Relaxed point defects in ZnMgAs2 (Pca21)

Each is one defect in a periodic cell, named by the atoms that it adds and removes. Nearby atoms may have rearranged, and its site needn't be the most stable one. Unless it was free, the lattice is the bulk crystal's, which may come from another functional.

One interstitial As atom (As25Mg12Zn12, charge +3), relaxed in r2SCAN:
49
Lattice="7.5953 -5.6422 0 0 -5.6422 7.7297 -7.5953 -5.6422 -7.7297" pbc="T T T"
As -7.234 -6.21 -7.039
Mg -1.174 -9.622 -6.613
Mg -4.846 -7.418 -6.641
Zn -5.036 -4.774 -5.384
Zn -0.744 -6.881 -4.984
Zn -0.771 -12.523 -4.919
As 0.649 -9.106 -4.752
As -3.001 -7.877 -4.696
As -3.99 -6.125 -3.347
As -0.355 -10.713 -3.201
As -0.136 -5.059 -3.196
Mg -2.735 -9.695 -2.694
Mg 1.234 -7.567 -2.702
Mg 1.055 -12.927 -2.648
Mg -2.323 -4.234 -1.607
Zn -3.107 -12.581 -1.144
Zn 0.793 -10.085 -1.079
Zn -6.941 -10.004 -1.053
Zn -3.056 -7.008 -1.044
Zn 4.571 -6.933 -0.984
As -4.663 -8.987 -0.913
As -0.714 -7.808 -0.899
Zn 0.77 -4.289 -0.887
As -0.81 -13.484 -0.849
As -0.694 -2.17 -0.835
As 2.977 -9.021 -0.678
As -3.463 -10.667 0.413
As 0.331 -11.895 0.61
As 0.328 -6.233 0.647
As 4.127 -5.076 0.642
As 4.159 -10.763 0.66
Mg -1.073 -9.649 1.009
Mg 2.627 -12.999 1.155
Mg 2.672 -7.246 1.245
Mg -1.082 -3.971 1.348
Zn -0.734 -6.797 2.789
Zn 3.018 -4.42 2.784
Zn 3.054 -9.997 2.88
As 0.754 -9.043 3.015
As 4.56 -7.89 3.027
As -3.026 -7.688 3
As 0.825 -3.342 3.081
As -2.383 -10.085 3.429
As 3.429 -6.263 4.436
As -0.307 -5.013 4.468
As 3.466 -11.878 4.597
Mg 4.961 -9.637 5.042
Mg 1.084 -7.266 4.991
As 3.078 -9.132 6.853

One interstitial As atom (As25Mg12Zn12, charge -1), loosely relaxed in r2SCAN:
49
Lattice="7.5953 -5.6422 0 0 -5.6422 7.7297 -7.5953 -5.6422 -7.7297" pbc="T T T"
As -7.266 -6.235 -6.984
Mg -1.186 -9.666 -6.548
Mg -4.95 -7.346 -6.537
Zn -0.819 -6.913 -4.853
Zn -4.757 -4.397 -4.948
Zn -0.758 -12.487 -4.821
As 0.587 -9.079 -4.621
As -3.151 -7.853 -4.642
As -4.317 -6.239 -3.214
As -0.463 -10.686 -3.101
As -0.618 -5.295 -2.874
Mg -2.876 -3.931 -2.859
Mg 1.123 -7.332 -2.66
Mg -2.842 -9.629 -2.63
Mg 0.951 -12.953 -2.529
Zn -2.559 -6.458 -1.447
Zn -3.116 -12.533 -1.011
Zn -6.962 -10.042 -1.009
Zn 0.807 -10.021 -1.018
Zn 4.638 -6.882 -1.019
As 3.113 -9.035 -0.881
Zn 0.703 -4.424 -0.925
As -0.922 -13.607 -0.817
As -4.694 -9.089 -0.847
As -0.713 -7.919 -0.759
As 2.956 -3.495 -0.722
As -0.724 -2.211 -0.723
As 4.349 -10.692 0.432
As -3.618 -10.699 0.646
As 4.073 -5.132 0.723
As 0.382 -11.736 0.793
As 0.299 -6.298 0.776
Mg 2.78 -12.765 0.893
Mg -1.276 -9.689 1.123
Mg 2.655 -7.405 1.204
Mg -1.038 -3.951 1.246
As 1.529 -9.697 1.98
Zn -1.106 -6.73 2.779
Zn 3.658 -10.152 2.892
Zn 2.948 -4.445 2.855
As -3.367 -7.751 3.008
As 4.597 -7.82 3.054
As 0.711 -3.418 3.159
As -0.094 -9 3.406
As 3.359 -6.31 4.534
As -0.471 -5.079 4.519
As 3.433 -11.808 4.689
Mg 0.948 -7.226 5.045
Mg 4.987 -9.444 5.291

One interstitial As atom (As25Mg12Zn12, charge -3), loosely relaxed in r2SCAN:
49
Lattice="7.5953 -5.6422 0 0 -5.6422 7.7297 -7.5953 -5.6422 -7.7297" pbc="T T T"
As -7.076 -5.977 -6.91
Mg -4.723 -7.034 -6.705
Mg -1.14 -9.536 -6.571
As 1.867 -9.801 -5.642
Zn -0.747 -12.491 -4.901
As -3.283 -7.88 -4.669
As 0.131 -8.928 -4.387
As -0.355 -5.057 -3.177
As -4.085 -6.16 -3.092
As -0.539 -10.846 -3.001
Mg -2.869 -9.824 -2.817
Mg 1.169 -12.949 -2.692
Mg 1.012 -7.193 -2.683
Mg -2.542 -3.789 -2.496
Zn -2.978 -12.567 -1.322
Zn -6.84 -9.971 -1.053
As -4.569 -8.946 -1.142
Zn -2.898 -6.908 -1.103
Zn 4.555 -6.866 -1.06
Zn 0.762 -10.074 -0.978
Zn 0.736 -4.37 -1.043
As -0.727 -13.53 -0.863
As -0.851 -2.292 -0.835
As 3.033 -9.128 -0.743
As -0.659 -7.855 -0.723
As -3.255 -10.65 0.127
As 4.14 -5.019 0.613
As 0.377 -11.958 0.667
As 4.12 -10.816 0.688
As 0.43 -6.209 0.703
Mg 2.717 -13.171 1.102
Mg -1.144 -4.031 1.115
Mg -1.059 -9.661 1.191
Mg 2.739 -7.305 1.186
Zn -1.272 -12.064 2.623
Zn -3.328 -10.362 2.709
Zn 2.861 -4.377 2.72
Zn 2.991 -10.097 2.8
Zn -0.711 -6.855 2.828
As 4.539 -7.902 3.022
As -2.925 -7.848 3.027
As 0.604 -3.421 3.042
As 0.761 -9.08 3.099
As 3.238 -6.307 4.332
As 3.421 -11.929 4.51
As -0.413 -5.049 4.556
Mg 4.81 -9.69 5.049
Mg 0.948 -7.337 5.104
As 3.033 -9.003 6.909

One interstitial As atom (As25Mg12Zn12, charge +2, atomic moments summing to 0.6 μB), loosely relaxed in r2SCAN:
49
Lattice="7.5953 -5.6422 0 0 -5.6422 7.7297 -7.5953 -5.6422 -7.7297" pbc="T T T"
As -7.236 -6.225 -7.042
Mg -1.156 -9.614 -6.591
Mg -4.85 -7.413 -6.639
Zn -4.984 -4.799 -5.305
Zn -0.762 -6.871 -4.958
Zn -0.754 -12.526 -4.906
As 0.687 -9.111 -4.732
As -3.004 -7.913 -4.713
As -2.423 -4.268 -4.125
As -4.022 -6.206 -3.328
As -0.337 -10.72 -3.19
As -0.076 -5.1 -3.223
Mg -2.727 -9.721 -2.716
Mg 1.248 -7.54 -2.689
Mg 1.094 -12.929 -2.648
Mg -2.335 -4.245 -1.586
Zn -3.113 -12.577 -1.144
Zn -6.931 -10.01 -1.053
Zn 0.748 -10.043 -1.031
Zn -3.067 -7.028 -1.048
Zn 4.548 -6.924 -1.03
Zn 0.784 -4.31 -0.961
As -0.804 -13.491 -0.857
As -4.634 -9.038 -0.934
As -0.725 -7.83 -0.856
As -0.713 -2.174 -0.839
As 2.955 -9 -0.684
As -3.483 -10.705 0.447
As 0.293 -11.888 0.623
As 4.128 -10.759 0.644
As 0.358 -6.215 0.617
As 4.147 -5.079 0.626
Mg 2.584 -13.008 1.096
Mg -1.146 -9.66 1.123
Mg 2.689 -7.251 1.247
Mg -1.076 -3.99 1.321
Zn -0.707 -6.783 2.754
Zn 3.019 -4.422 2.764
Zn 3.073 -9.972 2.879
As -3.041 -7.584 2.86
As 0.781 -9.041 2.997
As 4.583 -7.882 3.029
As 0.81 -3.36 3.076
As 3.418 -6.267 4.425
As 3.489 -11.856 4.541
As -0.314 -5.025 4.476
Mg 4.957 -9.631 5.047
Mg 1.073 -7.284 4.984
As 3.08 -9.123 6.858

Mg in place of one As atom (As23Mg13Zn12, charge +1), loosely relaxed in r2SCAN:
48
Lattice="7.5953 -5.6422 0 0 -5.6422 7.7297 -7.5953 -5.6422 -7.7297" pbc="T T T"
As -7.191 -6.247 -7.051
Mg -1.041 -9.638 -6.586
Mg -4.85 -7.332 -6.557
Zn -0.766 -12.542 -4.925
Zn -4.497 -4.403 -4.915
As 0.794 -8.983 -4.657
As -3.112 -7.904 -4.597
Zn -0.838 -7.069 -4.462
As -0.357 -10.669 -3.233
As -4.263 -6.247 -3.243
As -0.304 -5.027 -3.186
Mg 0.998 -12.964 -2.707
Mg 1.287 -7.189 -2.678
Mg -2.76 -9.725 -2.632
Mg -2.715 -4.109 -2.582
Zn -3.038 -12.571 -1.079
Zn -6.832 -10.1 -1.087
Zn 0.696 -9.813 -1.129
Zn -3.167 -6.904 -1.103
As -0.852 -13.702 -0.985
As -0.785 -7.701 -1.045
Zn 4.612 -6.84 -1.015
Zn 0.825 -4.309 -1.014
As 3.014 -9.047 -0.78
As -0.728 -2.212 -0.778
As -4.567 -9.052 -0.727
Mg -0.034 -11.899 0.605
As 4.073 -10.75 0.612
As 0.324 -6.236 0.574
As -3.346 -10.721 0.652
As 4.176 -5.057 0.697
Mg -1.263 -9.128 1.117
Mg 2.71 -7.26 1.169
Mg -1.137 -4.044 1.157
Mg 2.827 -13.022 1.366
Zn 3.063 -10.013 2.83
Zn -0.621 -6.906 2.814
Zn 2.986 -4.441 2.842
As 0.723 -9.148 2.947
As 4.538 -7.877 3.036
As 0.723 -3.442 2.992
As -2.917 -7.915 3.179
As 3.6 -11.822 4.517
As 3.415 -6.297 4.509
As -0.299 -5.118 4.452
Mg 1.075 -7.376 5.014
Mg 5.068 -9.543 5.117
As 3.097 -9.09 6.94

Mg in place of one As atom (As23Mg13Zn12, charge +3), loosely relaxed in r2SCAN:
48
Lattice="7.5953 -5.6422 0 0 -5.6422 7.7297 -7.5953 -5.6422 -7.7297" pbc="T T T"
As -7.159 -6.249 -7.121
Mg -4.903 -7.429 -6.593
Mg -0.939 -9.636 -6.531
Zn -0.819 -12.505 -5.096
Zn -4.547 -4.376 -4.874
As -3.031 -7.838 -4.663
As 0.862 -8.83 -4.597
Zn -0.981 -7.281 -3.511
As -0.425 -10.616 -3.417
As -4.216 -6.232 -3.255
As -0.284 -4.952 -3.148
Mg 1.004 -12.882 -2.799
Mg -2.839 -9.753 -2.732
Mg -2.706 -4.03 -2.62
Mg 1.476 -7.092 -2.483
Zn 0.773 -9.873 -1.398
Zn -2.912 -12.601 -1.115
Zn -6.792 -10.016 -1.077
Zn -3.144 -6.908 -1.126
Zn 4.694 -6.792 -1.079
Zn 0.93 -4.276 -1.062
As -0.764 -7.806 -1.013
As 3.006 -9.098 -0.808
As -0.684 -2.227 -0.826
As -0.545 -13.347 -0.682
As -4.499 -9.087 -0.744
As 0.426 -6.225 0.473
As 4.091 -10.795 0.585
As -3.457 -10.815 0.69
As 4.284 -5.065 0.672
Mg -1.674 -8.961 1.072
Mg 2.784 -7.29 1.122
Mg -1.1 -4.071 1.087
Mg 2.734 -13.025 1.258
Mg -0.99 -11.932 1.535
As 0.56 -9.469 2.586
Zn 3.021 -10.057 2.737
Zn -0.597 -6.919 2.739
Zn 2.96 -4.532 2.753
As 0.75 -3.422 2.941
As 4.566 -7.935 3.023
As -2.939 -7.854 3.13
As 3.679 -11.74 4.478
As 3.408 -6.369 4.478
As -0.185 -5.096 4.467
Mg 1.077 -7.47 4.95
Mg 5.166 -9.54 5.077
As 3.228 -9.089 6.903

Mg in place of one As atom (As23Mg13Zn12, charge -1, atomic moments summing to 0.9 μB), loosely relaxed in r2SCAN:
48
Lattice="7.5953 -5.6422 0 0 -5.6422 7.7297 -7.5953 -5.6422 -7.7297" pbc="T T T"
As -7.159 -6.255 -7.036
Mg -1.014 -9.68 -6.46
Mg -4.817 -7.306 -6.55
As 0.928 -8.348 -5.212
Zn -0.81 -12.488 -4.919
Zn -4.716 -4.379 -4.919
Zn -1.075 -6.674 -4.788
As -3.193 -7.871 -4.551
As -0.347 -10.551 -3.422
As -4.387 -6.226 -3.2
As -0.358 -5.014 -3.071
Mg 1.127 -7.229 -2.849
Mg 0.82 -12.875 -2.675
Mg -2.683 -9.735 -2.67
Mg -2.788 -4.107 -2.565
Zn 0.677 -10.009 -1.175
Zn -3.085 -6.873 -1.153
Zn -6.804 -10.094 -1.075
As -0.913 -13.805 -0.961
Zn -2.982 -12.508 -1.019
As -0.756 -7.764 -0.97
Zn 4.611 -6.908 -0.959
As -4.506 -9.086 -0.85
Zn 0.818 -4.329 -0.934
As 2.993 -9.027 -0.749
As 3.093 -3.467 -0.737
As -0.692 -2.22 -0.75
Mg 0.262 -12.132 0.552
As 4.085 -10.729 0.636
As 0.315 -6.263 0.632
As -3.345 -10.669 0.692
As 4.178 -5.082 0.75
Mg -1.017 -9.47 1.09
Mg 2.691 -7.267 1.211
Mg -1.123 -4.056 1.192
Mg 3.101 -13.138 1.271
Zn -0.655 -6.944 2.816
Zn 3.053 -10.098 2.891
Zn 2.967 -4.414 2.877
As 0.692 -3.439 3.044
As 0.755 -9.157 3.065
As 4.52 -7.892 3.073
As -2.885 -7.92 3.249
As -0.326 -5.143 4.471
As 3.556 -11.878 4.598
As 3.44 -6.293 4.553
Mg 1.083 -7.344 5.053
Mg 5.02 -9.604 5.154

Mg in place of one As atom (As23Mg13Zn12, charge -3), loosely relaxed in r2SCAN:
48
Lattice="7.5953 -5.6422 0 0 -5.6422 7.7297 -7.5953 -5.6422 -7.7297" pbc="T T T"
As -7.106 -6.272 -6.966
Mg -4.712 -7.261 -6.508
Mg -0.942 -9.685 -6.206
Zn -4.837 -4.34 -4.996
Zn -0.826 -12.533 -4.875
As -3.179 -7.911 -4.455
As -0.457 -10.598 -3.428
As -4.485 -6.202 -3.244
As -0.379 -5.031 -3.083
Mg 1.051 -7.254 -2.93
Mg 0.734 -12.884 -2.603
Mg -2.809 -4.13 -2.622
Mg -2.707 -9.798 -2.544
Zn 0.72 -10.091 -1.211
Zn -3.091 -6.874 -1.237
Zn -2.922 -12.462 -1.041
Zn -6.848 -10.114 -1.018
As -0.765 -7.784 -0.982
Zn 0.813 -4.35 -0.963
As -0.955 -13.878 -0.867
As -4.588 -9.045 -0.9
Zn 4.665 -6.913 -0.945
As 3.044 -8.975 -0.784
As 3.088 -3.475 -0.675
As -0.638 -2.213 -0.717
Mg 0.362 -12.14 0.482
As 4.115 -10.703 0.609
As 0.308 -6.281 0.628
As -3.251 -10.63 0.672
As 4.215 -5.091 0.789
Mg -0.874 -9.586 1.038
Mg -4.41 -7.487 1.214
Mg 2.704 -7.247 1.197
Mg -1.087 -4.064 1.19
As 1.03 -13.805 2.397
Zn -1.268 -12.092 2.591
Zn -0.665 -6.95 2.814
Zn 3.052 -10.131 2.882
Zn 2.98 -4.365 2.91
As 0.769 -9.144 3.098
As 4.486 -7.91 3.097
As 0.669 -3.459 3.094
As -2.887 -7.897 3.251
As -0.354 -5.171 4.503
As 3.534 -11.89 4.633
As 3.395 -6.312 4.57
Mg 1.064 -7.362 5.052
Mg 4.996 -9.613 5.2

Mg in place of one As atom (As23Mg13Zn12, charge +2, atomic moments summing to 0.4 μB), loosely relaxed in r2SCAN:
48
Lattice="7.5953 -5.6422 0 0 -5.6422 7.7297 -7.5953 -5.6422 -7.7297" pbc="T T T"
As -7.171 -6.254 -7.089
Mg -0.981 -9.676 -6.559
Mg -4.884 -7.392 -6.587
Zn -0.785 -12.536 -5.016
Zn -4.571 -4.345 -4.898
As 0.796 -8.759 -4.739
As -3.043 -7.843 -4.648
Zn -0.98 -7.269 -3.56
As -0.438 -10.665 -3.355
As -4.243 -6.226 -3.261
As -0.273 -4.955 -3.154
Mg 0.984 -12.892 -2.757
Mg -2.826 -9.773 -2.698
Mg 1.47 -7.12 -2.593
Mg -2.703 -4.036 -2.631
Zn 0.783 -9.841 -1.417
Zn -2.941 -12.594 -1.132
Zn -6.786 -10.033 -1.071
Zn -3.189 -6.912 -1.103
Zn 4.694 -6.804 -1.073
Zn 0.902 -4.292 -1.059
As -0.774 -7.787 -1.033
As -0.643 -13.471 -0.768
As 3.02 -9.08 -0.804
As -0.68 -2.223 -0.809
As -4.493 -9.092 -0.728
As 0.395 -6.233 0.491
As 4.103 -10.783 0.59
As -3.383 -10.818 0.692
As 4.241 -5.069 0.665
Mg -1.591 -8.983 1.104
Mg 2.759 -7.284 1.125
Mg -1.1 -4.059 1.106
Mg 2.619 -12.98 1.302
Mg -0.665 -12.039 1.467
As 0.614 -9.382 2.659
Zn 3.053 -10.047 2.751
Zn -0.597 -6.901 2.763
Zn 2.984 -4.497 2.772
As 4.556 -7.92 3.007
As 0.755 -3.424 2.958
As -2.933 -7.859 3.121
As 3.701 -11.747 4.477
As 3.394 -6.359 4.466
As -0.209 -5.097 4.464
Mg 1.068 -7.459 4.945
Mg 5.157 -9.507 5.095
As 3.182 -9.083 6.909

Mg in place of one As atom (As23Mg13Zn12, charge -2, atomic moments summing to 0.5 μB), loosely relaxed in r2SCAN:
48
Lattice="7.5953 -5.6422 0 0 -5.6422 7.7297 -7.5953 -5.6422 -7.7297" pbc="T T T"
As -7.135 -6.269 -6.976
Mg -4.757 -7.289 -6.516
Mg -0.949 -9.658 -6.31
Zn -1.198 -6.495 -5.055
Zn -4.881 -4.399 -4.98
Zn -0.821 -12.523 -4.87
As -3.157 -7.922 -4.497
As -0.376 -10.588 -3.404
As -4.435 -6.241 -3.243
As -0.397 -5.012 -3.091
Mg 1.059 -7.217 -2.928
Mg 0.782 -12.911 -2.648
Mg -2.672 -9.803 -2.591
Mg -2.838 -4.12 -2.619
Zn 0.676 -9.983 -1.231
Zn -3.098 -6.889 -1.205
Zn -2.932 -12.465 -1.041
Zn -6.836 -10.116 -1.029
As -0.762 -7.783 -0.953
Zn 4.641 -6.884 -0.954
Zn 0.821 -4.344 -0.959
As -0.912 -13.83 -0.896
As -4.552 -9.086 -0.903
As 3.003 -9.025 -0.752
As 3.096 -3.461 -0.705
As -0.68 -2.224 -0.713
Mg 0.379 -12.127 0.506
As 4.079 -10.736 0.638
As 0.319 -6.267 0.63
As -3.317 -10.646 0.68
As 4.216 -5.074 0.768
Mg -0.943 -9.571 1.108
Mg -4.403 -7.541 1.226
Mg 2.708 -7.246 1.204
Mg -1.125 -4.077 1.186
As 1.03 -13.835 2.408
Zn -0.66 -6.943 2.823
Zn 3.052 -10.11 2.906
Zn 2.977 -4.374 2.892
As 0.772 -9.127 3.118
As 4.501 -7.897 3.091
As 0.666 -3.468 3.061
As -2.88 -7.895 3.259
As -0.341 -5.162 4.501
As 3.542 -11.881 4.627
As 3.405 -6.298 4.556
Mg 1.072 -7.352 5.082
Mg 5.014 -9.597 5.183

Zn in place of one As atom (As23Mg12Zn13, charge +1), relaxed in r2SCAN:
48
Lattice="7.5953 -5.6422 0 0 -5.6422 7.7297 -7.5953 -5.6422 -7.7297" pbc="T T T"
As -7.208 -6.25 -7.055
Mg -1.036 -9.615 -6.603
Mg -4.851 -7.319 -6.542
Zn -0.765 -12.552 -4.919
Zn -4.519 -4.402 -4.906
Zn -0.749 -6.937 -4.789
As 0.798 -9.004 -4.642
As -3.057 -7.866 -4.618
As -0.375 -10.653 -3.239
As -4.194 -6.236 -3.215
As -0.345 -5.034 -3.204
Mg 1.053 -12.942 -2.726
Mg 1.166 -7.196 -2.656
Mg -2.756 -9.646 -2.621
Mg -2.722 -4.034 -2.644
Zn -3.065 -12.521 -1.075
Zn -6.83 -10.109 -1.11
Zn 0.768 -9.893 -1.125
Zn -3.087 -6.905 -1.062
As -0.867 -13.68 -1.04
Zn 4.618 -6.824 -1.025
Zn 0.808 -4.358 -1.011
As -0.757 -7.819 -0.888
As 3.054 -9.073 -0.764
As -0.747 -2.239 -0.756
As -4.603 -9.02 -0.707
Zn -0.047 -12.017 0.436
As 0.359 -6.263 0.617
As 4.08 -10.761 0.666
As -3.392 -10.701 0.658
As 4.182 -5.03 0.68
Mg -1.075 -9.481 1.212
Mg 2.742 -7.263 1.164
Mg -1.123 -4.081 1.184
Mg 2.703 -12.938 1.332
Zn -0.691 -6.937 2.808
Zn 3.015 -4.388 2.829
Zn 3.074 -9.998 2.883
As 0.723 -3.449 3.011
As 0.774 -9.082 3.063
As -3.005 -7.876 3.109
As 4.533 -7.844 3.059
As -0.341 -5.12 4.45
As 3.529 -11.85 4.547
As 3.42 -6.239 4.513
Mg 5.008 -9.567 5.111
Mg 1.074 -7.321 5.06
As 3.072 -9.07 6.933

Zn in place of one As atom (As23Mg12Zn13, charge +3), relaxed in r2SCAN:
48
Lattice="7.5953 -5.6422 0 0 -5.6422 7.7297 -7.5953 -5.6422 -7.7297" pbc="T T T"
As -7.17 -6.258 -7.104
Mg -4.829 -7.313 -6.597
Mg -0.978 -9.584 -6.31
Zn -4.455 -4.464 -4.861
As -3.149 -7.899 -4.622
As 0.97 -8.912 -4.358
Zn -0.883 -7.144 -4.293
As -0.534 -10.714 -3.535
As -4.272 -6.264 -3.21
As -0.387 -4.99 -3.2
Mg 0.956 -12.909 -2.72
Mg -2.754 -9.669 -2.695
Mg -2.806 -4.017 -2.61
Mg 1.249 -6.968 -2.42
Zn 0.553 -9.637 -1.626
Zn -3.291 -6.983 -1.073
Zn 4.786 -6.628 -1.075
Zn 0.901 -4.276 -1.062
Zn -6.869 -9.922 -0.965
As -0.922 -7.687 -0.978
Zn -2.692 -12.534 -0.936
As -4.526 -9.21 -0.823
As 2.837 -9.154 -0.728
As -0.761 -2.297 -0.742
As -0.295 -13.154 -0.343
Zn 1.138 -10.892 0.618
As 0.314 -6.198 0.554
As 3.769 -10.962 0.695
As -3.406 -10.745 0.7
As 4.266 -5.025 0.716
Mg -1.354 -9.274 1.049
Mg 2.734 -7.216 1.115
Mg 2.456 -13.382 1.219
Mg -1.231 -4.132 1.188
Zn 6.859 -7.048 2.636
As 0.67 -9.311 2.785
Zn 3.076 -10.028 2.937
Zn -0.686 -6.979 2.863
Zn 3.019 -4.49 2.894
As 4.533 -7.911 2.984
As 0.731 -3.508 3.003
As -3.051 -7.857 3.06
As 3.584 -11.858 4.559
As 3.559 -6.354 4.585
As -0.286 -5.063 4.578
Mg 4.989 -9.591 5.021
Mg 1.168 -7.202 5.269
As 3.249 -9.033 6.938

Zn in place of one As atom (As23Mg12Zn13, charge -1), relaxed in r2SCAN:
48
Lattice="7.5953 -5.6422 0 0 -5.6422 7.7297 -7.5953 -5.6422 -7.7297" pbc="T T T"
As -7.193 -6.235 -7.054
Mg -1.066 -9.585 -6.611
Mg -4.829 -7.296 -6.508
Zn -0.81 -12.485 -4.925
Zn -4.562 -4.397 -4.911
As 0.748 -9.056 -4.734
As -3.026 -7.849 -4.601
As -0.391 -10.681 -3.259
As -4.211 -6.24 -3.194
As -0.343 -5.084 -3.145
Mg 1 -12.883 -2.65
Mg 1.086 -7.317 -2.741
Mg -2.709 -4.053 -2.67
Mg -2.725 -9.63 -2.613
Zn -3.057 -12.512 -1.054
Zn -6.83 -10.096 -1.102
Zn -3.031 -6.878 -1.054
As -0.902 -13.71 -1.041
Zn 0.843 -10.132 -1.014
Zn 4.622 -6.883 -1.019
Zn 0.776 -4.373 -1.018
As -0.73 -7.839 -0.867
As 3.09 -9.018 -0.802
As 3.043 -3.433 -0.76
As -0.707 -2.219 -0.764
As -4.59 -8.997 -0.698
Zn 0.03 -11.993 0.395
As 0.347 -6.256 0.646
As -3.348 -10.687 0.67
As 4.111 -10.703 0.66
As 4.163 -5.052 0.694
Mg -0.946 -9.585 1.144
Mg 2.721 -7.265 1.161
Mg -1.079 -4.037 1.207
Mg 2.677 -12.873 1.325
Zn -0.7 -12.455 2.682
Zn -0.718 -6.929 2.799
Zn 3.037 -10.018 2.885
Zn 3.028 -4.347 2.852
As 0.749 -9.096 3.109
As -3.021 -7.869 3.099
As 4.497 -7.853 3.072
As 0.733 -3.402 3.062
As 3.414 -6.231 4.535
As -0.358 -5.111 4.45
As 3.472 -11.874 4.553
Mg 4.973 -9.585 5.14
Mg 1.066 -7.302 5.052

Zn in place of one As atom (As23Mg12Zn13, charge -3), relaxed in r2SCAN:
48
Lattice="7.5953 -5.6422 0 0 -5.6422 7.7297 -7.5953 -5.6422 -7.7297" pbc="T T T"
As -7.115 -6.188 -6.999
Mg -1.03 -9.605 -6.525
Mg -4.726 -7.211 -6.533
Zn -0.78 -12.385 -4.877
Zn -4.579 -9.958 -4.851
Zn -4.571 -4.389 -4.931
As 0.769 -8.963 -4.725
As -3.055 -7.872 -4.561
As -0.25 -10.633 -3.174
As -4.227 -6.222 -3.197
As -0.341 -4.954 -3.032
Mg 1.007 -7.228 -2.806
Mg 1.032 -12.901 -2.593
Mg -2.6 -9.639 -2.617
Mg -2.743 -4.02 -2.609
Zn -6.85 -10.01 -1.054
Zn -2.873 -12.517 -1.036
Zn 4.604 -6.902 -1.011
Zn -2.968 -6.759 -1.043
Zn 0.842 -10.07 -0.924
As -4.519 -9.082 -0.892
Zn 0.835 -4.271 -0.925
As -0.674 -13.548 -0.755
As -0.7 -7.772 -0.826
As 3.125 -8.995 -0.731
As -0.635 -2.137 -0.743
As -3.282 -10.626 0.645
Zn 0.417 -11.876 0.712
As 4.197 -10.688 0.707
As 0.387 -6.196 0.698
As 4.197 -5.059 0.723
Mg 2.832 -13.164 1.174
Mg -0.887 -9.595 1.178
Mg 2.741 -7.293 1.25
Mg -1.075 -3.953 1.23
Zn 2.138 -10.92 2.385
Zn -1.058 -12.083 2.633
Zn -0.748 -6.899 2.815
As 4.6 -7.761 3.059
As 0.717 -3.38 3.114
As 0.809 -8.982 3.213
As -3.002 -7.876 3.153
As 3.421 -11.904 4.548
As -0.406 -5.064 4.51
As 3.537 -6.17 4.572
Mg 4.771 -9.646 4.899
Mg 1.156 -7.177 5.106
As 3.147 -9.031 6.992

Zn in place of one As atom (As23Mg12Zn13, charge -2, atomic moments summing to 0.4 μB), relaxed in r2SCAN:
48
Lattice="7.5953 -5.6422 0 0 -5.6422 7.7297 -7.5953 -5.6422 -7.7297" pbc="T T T"
As -7.189 -6.236 -7.032
Mg -1.07 -9.615 -6.601
Mg -4.806 -7.255 -6.51
Zn -0.79 -12.496 -4.883
Zn -4.604 -4.38 -4.94
Zn -4.567 -9.975 -4.85
As 0.721 -9.001 -4.766
As -3.073 -7.857 -4.568
As -0.367 -10.671 -3.245
As -4.249 -6.229 -3.175
As -0.372 -5.036 -3.144
Mg 1.021 -7.278 -2.798
Mg -2.748 -4.027 -2.692
Mg 0.999 -12.903 -2.581
Mg -2.701 -9.659 -2.611
Zn -6.828 -10.087 -1.096
Zn -3.012 -6.878 -1.054
As -0.896 -13.727 -0.998
Zn -3.014 -12.499 -1.029
Zn 0.914 -10.223 -1.036
Zn 4.622 -6.883 -1.018
Zn 0.771 -4.365 -1.009
As -0.721 -7.855 -0.866
As -4.558 -9.046 -0.785
As 3.105 -9.02 -0.775
As -0.689 -2.2 -0.773
As 3.033 -3.43 -0.731
Zn 0.189 -12.061 0.444
As 0.342 -6.26 0.642
As -3.328 -10.663 0.665
As 4.161 -10.69 0.681
As 4.151 -5.064 0.709
Mg -0.869 -9.72 1.095
Mg 2.686 -12.907 1.206
Mg 2.715 -7.266 1.173
Mg -1.058 -4.018 1.203
Zn -0.871 -12.32 2.616
Zn -0.757 -6.933 2.777
Zn 3.029 -10.045 2.868
As 0.752 -9.071 3.11
As -3.059 -7.85 3.083
As 4.506 -7.848 3.078
As 0.722 -3.41 3.093
As -0.388 -5.127 4.455
As 3.446 -11.874 4.566
As 3.43 -6.23 4.558
Mg 1.067 -7.28 5.042
Mg 4.953 -9.576 5.154

As in place of one Mg atom (As25Mg11Zn12, charge +1), loosely relaxed in r2SCAN:
48
Lattice="7.5953 -5.6422 0 0 -5.6422 7.7297 -7.5953 -5.6422 -7.7297" pbc="T T T"
As -7.201 -6.24 -7.069
Mg -1.056 -9.606 -6.567
Mg -4.893 -7.403 -6.554
Zn -0.768 -12.497 -4.945
Zn -4.518 -4.348 -4.916
Zn -0.767 -6.925 -4.845
As 0.767 -9.02 -4.658
As -3.067 -7.852 -4.658
As -0.385 -10.659 -3.226
As -4.157 -6.215 -3.219
As -0.332 -5.065 -3.192
Mg 1.049 -12.907 -2.735
Mg -2.784 -9.656 -2.679
Mg -2.675 -4.005 -2.694
Mg 1.133 -7.276 -2.629
Zn 0.896 -10.013 -1.168
Zn -3.127 -12.579 -1.118
Zn -6.839 -10.046 -1.047
Zn -3.09 -6.864 -1.033
Zn 4.658 -6.851 -1.045
Zn 0.809 -4.455 -1.047
As -0.807 -13.42 -0.844
As 3.126 -9.055 -0.794
As -4.638 -8.964 -0.784
As 3.072 -3.482 -0.805
As -0.694 -2.24 -0.793
As -0.822 -7.949 -0.692
As -3.549 -10.704 0.516
As 0.186 -11.758 0.642
As 4.142 -10.714 0.68
As 0.364 -6.315 0.684
As 4.196 -5.062 0.684
As -1.264 -9.736 1.128
Mg 2.766 -7.306 1.175
Mg -1.07 -4.061 1.157
Mg 2.69 -12.871 1.271
Zn 2.988 -4.401 2.793
Zn 3.087 -10.012 2.889
Zn -0.728 -6.934 2.874
As 0.713 -3.416 3.03
As 0.832 -9.095 3.117
As -3.028 -7.849 3.081
As 4.568 -7.845 3.078
As 3.405 -6.227 4.472
As -0.321 -5.048 4.534
As 3.473 -11.883 4.561
Mg 4.917 -9.659 5.054
Mg 1.11 -7.317 5.066
